Relaxed structures: P63/mmc Mo2GaC(10-12) on R-3m BaNiF6(11-20)

2 cells of Mo2GaC(10-12) on 3 of BaNiF6(11-20), with [1-210] along [1-102]; the film is strained by +2.3% and −1.5% in the plane and −0.1% along its normal. The learned potential PET-MAD placed the film on the substrate, for up to three pairs of terminations. DFT then relaxed up to 6 Å on each side of the interface, with the rest of the substrate held and the rest of the film rigid, and the same atoms of each slab alone.

The interface (15 Ba, 20 C, 90 F, 20 Ga, 40 Mo and 15 Ni atoms), relaxed in r2SCAN+rVV10:
200
Lattice="-1.4422 6.0555 0 -12.8886 -6.0555 0 0 0 44.8" pbc="T T F"
F -12.351 -3.642 7.099
F -10.128 -2.385 7.075
F -5.351 -2.385 7.075
F -9.016 2.413 7.099
F -4.24 2.413 7.099
F -2.017 3.671 7.075
F -10.444 -4.63 8.264
Ni -11.222 -3.021 8.3
Ni -6.445 -3.021 8.3
F -11.998 -1.412 8.3
F -7.221 -1.412 8.3
F -7.109 1.426 8.264
F -2.332 1.426 8.264
Ni -3.11 3.034 8.3
F -3.887 4.644 8.3
Ba -12.889 -6.047 8.445
Ba -9.554 0.008 8.445
Ba -4.777 0.008 8.445
F -12.325 -3.629 9.586
F -10.083 -2.429 9.563
F -5.306 -2.429 9.563
F -8.99 2.427 9.586
F -4.213 2.427 9.586
F -1.971 3.627 9.563
F -13.078 -0.574 10.797
F -8.301 -0.574 10.797
F -3.524 -0.574 10.797
F -10.823 0.594 10.788
F -6.046 0.594 10.788
F -1.269 0.594 10.788
F -11.246 -4.439 12.035
Ba -8.835 -3.025 11.996
F -11.199 -1.608 12.016
F -6.422 -1.608 12.016
Ni -11.944 0.004 12.037
Ni -7.167 0.004 12.037
Ni -2.39 0.004 12.037
F -7.911 1.617 12.035
F -3.134 1.617 12.035
Ba -5.5 3.031 11.996
Ba -0.723 3.031 11.996
F -3.087 4.447 12.016
F -13.08 -0.583 13.272
F -8.303 -0.583 13.272
F -3.526 -0.583 13.272
F -10.805 0.583 13.272
F -6.028 0.583 13.272
F -1.251 0.583 13.272
F -12.358 -3.611 14.42
F -10.084 -2.445 14.42
F -5.307 -2.445 14.42
F -9.024 2.445 14.42
F -4.247 2.445 14.42
F -1.972 3.611 14.42
F -10.48 -4.645 15.658
Ni -11.221 -3.028 15.658
Ni -6.444 -3.028 15.658
F -11.963 -1.41 15.658
F -7.186 -1.41 15.658
Ba -9.554 0 15.658
Ba -4.777 0 15.658
Ba 0 0 15.658
F -7.145 1.41 15.658
F -2.368 1.41 15.658
Ni -3.11 3.028 15.658
F -3.851 4.645 15.658
F -12.358 -3.611 16.896
F -10.084 -2.445 16.896
F -5.307 -2.445 16.896
F -9.024 2.445 16.896
F -4.247 2.445 16.896
F -1.972 3.611 16.896
F -13.08 -0.583 18.044
F -8.303 -0.583 18.044
F -3.526 -0.583 18.044
F -10.805 0.583 18.044
F -6.028 0.583 18.044
F -1.251 0.583 18.044
Ba -8.805 -3.056 19.146
Ba -13.598 -2.999 19.205
F -6.389 -1.637 19.242
Ba -5.525 3.015 19.244
F -11.302 -4.397 19.279
Ni -11.969 0.034 19.299
Ni -7.154 -0.034 19.299
Ni -2.377 0.011 19.282
F -3.184 1.626 19.34
F -3.015 4.453 19.345
F -7.929 1.571 19.351
F -11.15 -1.587 19.452
F -10.852 0.736 20.527
F -8.266 -0.765 20.567
F -3.446 -0.663 20.558
F -13.112 -0.589 20.573
F -6.008 0.575 20.572
F -1.276 0.725 20.559
F -5.494 -2.332 21.72
F -8.385 1.616 22.114
F -12.068 -3.45 22.216
F -9.526 -3.027 22.546
Ba -9.885 -0.446 22.538
F -2.038 3.546 22.5
F -4.523 2.537 22.599
Ba -4.558 0.016 22.693
Ba -0.265 0.024 22.741
Ni -7.737 2.928 23.077
F -12.139 0.265 23.173
Ni -10.881 -3.703 23.511
F -2.45 1.413 23.858
Ni -3.172 3.07 23.852
F -3.879 4.735 23.883
F -5.689 -1.824 24.278
F -6.382 1.044 24.362
F -8.638 2.283 24.609
F -12.175 -4.362 24.674
F -8.159 -0.821 24.671
F -11.259 -1.628 24.85
F -9.803 -4.035 25.041
F -1.885 3.83 25.271
F -4.141 2.535 25.41
Mo -7.532 0.89 25.929
Mo -6.897 -1.996 25.962
Mo -11.238 -4.516 26.593
Mo -11.82 -1.51 26.751
Ga -10.033 0.467 26.809
C -7.036 2.684 26.837
Ga -9.314 -2.571 26.884
C -13.561 -0.256 26.855
C -12.852 -3.359 26.951
C -6.224 -0.312 26.96
Ga -3.491 1.812 27.088
Ga -2.847 -0.97 27.301
Mo -1.527 3.971 27.274
Mo -0.921 0.896 27.46
Mo -5.309 -1.705 28.128
Mo -6.019 1.355 28.139
Mo -8.701 2.33 28.247
Mo -7.983 -0.684 28.303
Ga -9.835 -4.286 28.997
Mo -12.418 -3.208 29.042
Ga -10.576 -1.214 29.045
Mo -13.144 -0.217 29.021
C -0.553 0.993 29.418
C -1.255 4.018 29.435
C -6.889 -2.036 29.483
C -7.587 1.01 29.48
Ga -4.039 0.179 29.72
Ga -4.75 3.223 29.69
Mo -2.258 2.232 29.831
Mo -2.941 5.185 29.837
Mo -8.662 -2.418 30.6
Mo -9.363 0.6 30.61
Mo -6.56 -0.351 30.73
Mo -7.287 2.688 30.713
Mo -13.013 -4.955 31.488
Ga -11.173 -2.962 31.474
Mo -13.734 -1.927 31.488
Ga -11.894 0.065 31.474
C -8.28 -0.733 31.866
C -9.001 2.295 31.866
C -1.833 2.296 31.866
C -2.554 5.323 31.866
Mo -2.828 0.462 32.243
Mo -3.549 3.49 32.243
Ga -4.669 -1.527 32.256
Ga -5.391 1.501 32.256
Mo -9.238 -4.145 33.102
Mo -7.212 -2.082 33.075
Mo -9.959 -1.117 33.102
Mo -7.933 0.946 33.075
Mo -1.409 2.411 33.873
Mo -2.13 5.439 33.873
Ga -11.747 -4.677 33.985
Ga -12.468 -1.649 33.985
C -8.877 -2.463 34.349
C -9.598 0.565 34.349
C -2.378 0.59 34.343
C -3.099 3.618 34.343
Ga -5.99 -0.218 34.599
Ga -6.711 2.81 34.599
Mo -3.41 -1.246 34.678
Mo -4.131 1.782 34.678
Mo -10.482 -2.825 35.644
Mo -8.471 -0.774 35.578
Mo -11.203 0.203 35.644
Mo -9.192 2.254 35.578
Ga -13.056 -3.364 36.326
Ga -13.777 -0.336 36.326
Mo -2.047 0.685 36.309
Mo -2.768 3.713 36.309
Mo -4.698 0.062 36.828
Mo -5.419 3.089 36.828
C -2.969 -1.13 36.888
C -3.69 1.897 36.888
C -9.546 -4.205 36.961
C -10.267 -1.177 36.961
Ga -6.448 -1.927 37.267
Ga -7.169 1.101 37.267
Mo -8.917 -2.462 37.743
Mo -9.638 0.566 37.743

The strained slab of P63/mmc Mo2GaC(10-12) alone (20 C, 20 Ga and 40 Mo atoms), relaxed in r2SCAN+rVV10:
80
Lattice="-1.4422 6.0555 0 -12.8886 -6.0555 0 0 0 25.6" pbc="T T F"
Mo -6.878 -2.046 6.873
Mo -7.599 0.982 6.873
Ga -9.351 -2.544 7.354
Ga -10.072 0.484 7.354
C -6.297 -0.318 7.747
C -7.018 2.71 7.747
Mo -11.142 -4.557 7.811
C -12.856 -3.358 7.799
Mo -11.863 -1.529 7.811
C -13.577 -0.33 7.799
Ga -2.739 -1.148 8.209
Ga -3.46 1.881 8.209
Mo -0.892 0.886 8.354
Mo -1.613 3.913 8.354
Mo -5.291 -1.681 9.059
Mo -8.002 -0.696 9.136
Mo -6.012 1.346 9.059
Mo -8.724 2.332 9.136
Ga -9.781 -4.264 9.946
Ga -10.502 -1.236 9.946
Mo -12.412 -3.245 10.004
Mo -13.134 -0.217 10.004
C -0.546 0.978 10.337
C -1.267 4.006 10.337
C -6.922 -2.04 10.362
C -7.643 0.988 10.362
Ga -4.041 0.186 10.608
Ga -4.762 3.213 10.608
Mo -2.257 2.178 10.788
Mo -2.978 5.205 10.788
Mo -8.636 -2.424 11.549
Mo -9.357 0.604 11.549
Mo -6.58 -0.356 11.607
Mo -7.301 2.672 11.607
Mo -13.002 -4.961 12.42
Ga -11.163 -2.968 12.406
Mo -13.724 -1.933 12.42
Ga -11.884 0.06 12.406
C -8.27 -0.738 12.798
C -8.991 2.29 12.798
C -1.823 2.29 12.798
C -2.544 5.318 12.798
Ga -4.659 -1.532 13.188
Mo -2.817 0.457 13.175
Ga -5.38 1.496 13.188
Mo -3.539 3.485 13.175
Mo -9.227 -4.15 14.034
Mo -7.202 -2.088 14.007
Mo -9.948 -1.123 14.034
Mo -7.923 0.94 14.007
Mo -1.399 2.406 14.805
Mo -2.12 5.434 14.805
Ga -11.737 -4.683 14.917
Ga -12.458 -1.655 14.917
C -8.867 -2.468 15.28
C -9.588 0.56 15.28
C -2.368 0.585 15.275
C -3.089 3.613 15.275
Ga -5.98 -0.223 15.531
Ga -6.701 2.805 15.531
Mo -3.4 -1.251 15.61
Mo -4.121 1.776 15.61
Mo -8.46 -0.779 16.51
Mo -9.182 2.249 16.51
Mo -10.471 -2.83 16.576
Mo -11.193 0.197 16.576
Mo -2.037 0.68 17.241
Mo -2.758 3.707 17.241
Ga -13.045 -3.369 17.258
Ga -13.767 -0.341 17.258
C -2.959 -1.136 17.82
Mo -4.688 0.056 17.76
C -3.68 1.892 17.82
Mo -5.409 3.084 17.76
C -9.536 -4.211 17.893
C -10.257 -1.183 17.893
Ga -6.438 -1.932 18.199
Ga -7.159 1.096 18.199
Mo -8.907 -2.467 18.675
Mo -9.628 0.56 18.675

The interface (15 Ba, 20 C, 90 F, 20 Ga, 40 Mo and 15 Ni atoms), relaxed in r2SCAN+rVV10:
200
Lattice="-1.4422 6.0555 0 -12.8886 -6.0555 0 0 0 44.8" pbc="T T F"
F -12.351 -3.642 7.037
F -10.128 -2.385 7.013
F -5.351 -2.385 7.013
F -9.016 2.413 7.037
F -4.24 2.413 7.037
F -2.017 3.671 7.013
F -10.444 -4.63 8.202
Ni -11.222 -3.021 8.238
Ni -6.445 -3.021 8.238
F -11.998 -1.412 8.238
F -7.221 -1.412 8.238
F -7.109 1.426 8.202
F -2.332 1.426 8.202
Ni -3.11 3.034 8.238
F -3.887 4.644 8.238
Ba -12.889 -6.047 8.383
Ba -9.554 0.008 8.383
Ba -4.777 0.008 8.383
F -12.325 -3.629 9.524
F -10.083 -2.429 9.502
F -5.306 -2.429 9.502
F -8.99 2.427 9.524
F -4.213 2.427 9.524
F -1.971 3.627 9.502
F -13.078 -0.574 10.735
F -8.301 -0.574 10.735
F -3.524 -0.574 10.735
F -10.823 0.594 10.726
F -6.046 0.594 10.726
F -1.269 0.594 10.726
Ba -8.835 -3.025 11.934
Ba -5.5 3.031 11.934
Ba -0.723 3.031 11.934
F -11.246 -4.439 11.973
F -11.199 -1.608 11.954
F -6.422 -1.608 11.954
Ni -11.944 0.004 11.976
Ni -7.167 0.004 11.976
Ni -2.39 0.004 11.976
F -7.911 1.617 11.973
F -3.134 1.617 11.973
F -3.087 4.447 11.954
F -13.08 -0.583 13.21
F -8.303 -0.583 13.21
F -3.526 -0.583 13.21
F -10.805 0.583 13.21
F -6.028 0.583 13.21
F -1.251 0.583 13.21
F -12.358 -3.611 14.358
F -10.084 -2.445 14.358
F -5.307 -2.445 14.358
F -9.024 2.445 14.358
F -4.247 2.445 14.358
F -1.972 3.611 14.358
F -10.48 -4.645 15.596
Ni -11.221 -3.028 15.596
Ni -6.444 -3.028 15.596
F -11.963 -1.41 15.596
F -7.186 -1.41 15.596
Ba -9.554 0 15.596
Ba -4.777 0 15.596
Ba 0 0 15.596
F -7.145 1.41 15.596
F -2.368 1.41 15.596
Ni -3.11 3.028 15.596
F -3.851 4.645 15.596
F -12.358 -3.611 16.834
F -10.084 -2.445 16.834
F -5.307 -2.445 16.834
F -9.024 2.445 16.834
F -4.247 2.445 16.834
F -1.972 3.611 16.834
F -13.08 -0.583 17.982
F -8.303 -0.583 17.982
F -3.526 -0.583 17.982
F -10.805 0.583 17.982
F -6.028 0.583 17.982
F -1.251 0.583 17.982
Ba -8.864 -3.014 19.092
F -11.268 -4.414 19.202
F -6.367 -1.658 19.226
Ni -11.939 0.036 19.23
Ni -7.157 -0.04 19.235
Ni -2.402 -0.012 19.206
Ba -5.491 2.981 19.171
F -3.074 4.429 19.232
Ba -13.608 -2.994 19.276
F -11.168 -1.574 19.285
F -3.184 1.598 19.261
F -7.968 1.58 19.37
F -8.271 -0.757 20.473
F -3.539 -0.696 20.455
F -13.065 -0.555 20.485
F -1.319 0.625 20.477
F -10.813 0.737 20.492
F -6.076 0.579 20.556
F -12.026 -3.744 21.82
F -1.652 3.623 21.78
F -4.346 2.431 21.932
F -10.768 -1.548 22.118
F -5.567 -2.523 22.21
Ba -4.647 -0.106 22.618
Ba -0.115 -0.011 22.595
Ba -9.168 0.351 22.552
F -8.16 -3.2 22.758
Ni -3.11 2.987 23.097
Ni -11.374 -2.803 23.174
F -3.797 4.651 23.155
F -2.502 1.301 23.357
F -6.994 -0.917 23.633
Ni -6.523 -2.664 23.74
F -7.371 1.718 23.995
F -12.105 -3.983 24.388
F -12.751 -0.9 24.446
F -11.157 1.063 24.484
F -1.94 3.51 24.489
F -10.536 -2.043 24.725
F -4.702 -1.984 24.767
F -7.481 -2.779 25.362
F -4.162 2.634 25.78
Mo -10.796 -3.919 26.01
Mo -11.696 -0.337 25.988
Ga -2.24 3.131 26.261
Mo -5.839 3.977 26.739
C -5.966 -0.8 26.932
Ga -2.51 -0.135 26.887
Mo -5.079 1.031 26.902
C -12.45 -3.982 27.039
C -6.832 2.123 26.96
C -13.199 -0.942 27.059
Mo -6.964 -2.664 27.369
Ga -9.595 -1.705 27.357
Mo -7.689 0.299 27.507
Ga -10.173 1.35 27.476
Mo -1.159 1.733 28.224
Mo -11.372 -5.299 28.321
Mo -12.094 -2.278 28.255
Mo -1.884 4.783 28.258
Ga -4.435 4.156 29.019
Mo -5.594 -0.836 29.075
Ga -3.729 1.238 29.087
Mo -6.359 2.234 29.082
C -6.609 -2.638 29.512
C -7.378 0.375 29.477
C -0.159 0.392 29.51
C -0.872 3.41 29.486
Ga -10.848 -0.441 29.846
Ga -10.151 -3.425 29.859
Mo -8.317 -1.484 29.899
Mo -9.078 1.622 29.907
Mo -1.853 0.011 30.693
Mo -2.565 3.036 30.697
Mo -12.688 -3.967 30.76
Mo -13.398 -0.972 30.77
Ga -4.375 -0.533 31.538
Ga -5.096 2.495 31.538
Mo -6.215 -2.526 31.552
Mo -6.936 0.502 31.552
C -7.924 -1.33 31.93
C -8.645 1.698 31.93
C -1.482 1.697 31.93
C -2.203 4.725 31.93
Mo -8.918 -3.164 32.307
Ga -11.481 -2.125 32.32
Mo -9.639 -0.136 32.307
Ga -12.202 0.903 32.32
Mo -0.422 0.346 33.149
Mo -1.143 3.373 33.149
Mo -3.153 1.316 33.155
Mo -3.874 4.344 33.155
Ga -4.944 -2.246 34.005
Mo -7.506 -1.217 33.97
Ga -5.665 0.781 34.005
Mo -8.228 1.81 33.97
C -8.479 -3.04 34.42
C -9.2 -0.012 34.42
C -2.057 -0.025 34.417
C -2.778 3.003 34.417
Ga -12.063 -3.84 34.608
Ga -12.784 -0.813 34.608
Mo -10.23 -1.847 34.743
Mo -10.951 1.18 34.743
Mo -3.726 -0.403 35.687
Mo -1.713 1.651 35.659
Mo -4.447 2.625 35.687
Mo -2.434 4.679 35.659
Mo -8.214 -2.964 36.419
Mo -8.935 0.064 36.419
Ga -6.384 -0.961 36.491
Ga -7.105 2.066 36.491
Mo -10.856 -3.579 36.893
Mo -11.577 -0.551 36.893
C -9.854 -1.748 36.975
C -10.575 1.28 36.975
C -3.206 1.318 36.964
C -3.927 4.346 36.964
Ga -12.62 -5.573 37.179
Ga -13.341 -2.545 37.179
Mo -4.962 0.944 37.623
Mo -5.683 3.972 37.623

The strained slab of P63/mmc Mo2GaC(10-12) alone (20 C, 20 Ga and 40 Mo atoms), relaxed in r2SCAN+rVV10:
80
Lattice="-1.4422 6.0555 0 -12.8886 -6.0555 0 0 0 25.6" pbc="T T F"
Mo -10.739 -3.59 7.094
Mo -11.471 -0.52 7.091
Ga -2.387 -0.098 7.654
Ga -3.107 2.93 7.654
C -5.876 -0.888 7.812
Mo -4.892 0.939 7.801
C -6.599 2.14 7.814
Mo -5.613 3.966 7.801
C -12.454 -3.953 7.854
C -13.175 -0.925 7.855
Ga -9.347 -1.662 8.181
Ga -10.059 1.364 8.203
Mo -6.811 -2.695 8.368
Mo -7.531 0.33 8.368
Mo -11.284 -5.274 9.12
Mo -12.01 -2.247 9.115
Mo -1.101 1.762 9.108
Mo -1.822 4.79 9.108
Mo -5.481 -0.78 10.018
Ga -3.631 1.216 10.029
Mo -6.203 2.248 10.019
Ga -4.351 4.242 10.029
C -6.514 -2.613 10.35
C -12.934 -5.638 10.372
C -13.651 -2.61 10.37
C -7.236 0.416 10.35
Ga -10.028 -3.408 10.689
Ga -10.747 -0.388 10.69
Mo -8.233 -1.412 10.789
Mo -8.957 1.615 10.789
Mo -12.591 -3.959 11.639
Mo -13.312 -0.934 11.639
Mo -1.738 0.036 11.588
Mo -2.461 3.063 11.591
Mo -6.115 -2.503 12.442
Ga -4.275 -0.51 12.428
Mo -6.836 0.525 12.442
Ga -4.997 2.518 12.428
C -7.824 -1.307 12.82
C -8.546 1.721 12.82
C -1.382 1.72 12.82
C -2.103 4.748 12.82
Mo -8.819 -3.141 13.197
Ga -11.382 -2.102 13.21
Mo -9.54 -0.113 13.197
Ga -12.103 0.926 13.21
Mo -0.322 0.369 14.039
Mo -3.054 1.339 14.045
Mo -1.044 3.396 14.039
Mo -3.775 4.367 14.045
Ga -4.844 -2.223 14.895
Mo -7.407 -1.194 14.86
Ga -5.565 0.804 14.895
Mo -8.128 1.833 14.86
C -8.38 -3.017 15.31
C -9.101 0.011 15.31
C -1.957 -0.002 15.307
C -2.678 3.026 15.307
Ga -11.963 -3.817 15.498
Ga -12.684 -0.79 15.498
Mo -10.131 -1.824 15.633
Mo -10.852 1.203 15.633
Mo -1.614 1.674 16.549
Mo -2.335 4.702 16.549
Mo -3.626 -0.38 16.576
Mo -4.348 2.648 16.576
Mo -8.114 -2.941 17.309
Mo -8.835 0.087 17.309
Ga -6.285 -0.938 17.381
Ga -7.006 2.089 17.381
Mo -10.756 -3.556 17.783
Mo -11.477 -0.528 17.783
C -9.754 -1.725 17.865
C -10.475 1.303 17.865
C -3.107 1.341 17.854
C -3.828 4.369 17.854
Ga -12.521 -5.55 18.069
Ga -13.242 -2.522 18.069
Mo -4.862 0.967 18.513
Mo -5.583 3.995 18.513
